Relaxed structures: MoSeS on MoSTe

In the stack, the two sheets are strained by up to about 3% to share a cell.

The stack (Mo25S25Se13Te12), relaxed in r2SCAN+rVV10:
75
Lattice="11.6494 0 0 -5.8247 10.0887 0 0 0 24.2214" pbc="T T F"
S 1.942 0 7.002
S 7.766 0 7.002
S -0.971 1.681 7.002
S 4.854 1.682 7.002
S 1.941 3.363 7.002
S 7.766 3.363 7.002
S -0.971 5.044 7.002
S 4.854 5.045 7.002
S -3.883 6.726 7.002
S 1.941 6.726 7.002
S -0.971 8.407 7.002
S 4.854 8.407 7.002
Mo -0.001 0 8.467
Mo 5.825 0.001 8.468
Mo 2.912 1.683 8.468
Mo 8.736 1.681 8.468
Mo -0.001 3.363 8.469
Mo 5.825 3.363 8.468
Mo -2.912 5.044 8.468
Mo 2.912 5.044 8.469
Mo 0 6.726 8.469
Mo 5.825 6.725 8.468
Mo -2.911 8.408 8.467
Mo 2.912 8.406 8.468
Te 1.941 0.003 10.351
Te 4.854 1.684 10.358
Te 10.674 1.68 10.355
Te 1.939 3.364 10.358
Te 7.767 3.362 10.359
Te -0.971 5.045 10.359
Te 4.856 5.042 10.358
Te -3.879 6.726 10.354
Te 1.942 6.724 10.359
Te -0.969 8.411 10.357
Te 4.855 8.404 10.353
Te 1.94 10.088 10.358
S 5.24 0.426 14.002
S 8.376 1.207 14
S -0.134 1.983 14.004
S 3 2.755 14.003
S 6.133 3.533 13.997
S -2.379 4.31 14
S 0.758 5.086 14
S 3.892 5.862 14.002
S 7.027 6.636 14.006
S -1.483 7.41 14.003
S 1.654 8.189 14
S 4.791 8.968 14.008
S -3.722 9.739 14.009
Mo 0.31 0.171 15.53
Mo 3.447 0.946 15.529
Mo 6.583 1.722 15.527
Mo 9.72 2.499 15.528
Mo 1.207 3.275 15.529
Mo 4.343 4.051 15.527
Mo 7.478 4.826 15.528
Mo -1.034 5.602 15.528
Mo 2.102 6.379 15.528
Mo 5.237 7.155 15.529
Mo -3.275 7.929 15.53
Mo -0.138 8.706 15.528
Mo 2.998 9.484 15.528
Se 5.239 0.428 17.225
Se 8.376 1.205 17.225
Se -0.139 1.981 17.226
Se 2.999 2.757 17.225
Se 6.135 3.533 17.224
Se -2.378 4.309 17.225
Se 0.758 5.085 17.225
Se 3.895 5.861 17.225
Se 7.031 6.637 17.226
Se -1.483 7.413 17.226
Se 1.654 8.19 17.225
Se 4.79 8.965 17.226
Se -3.723 9.741 17.225
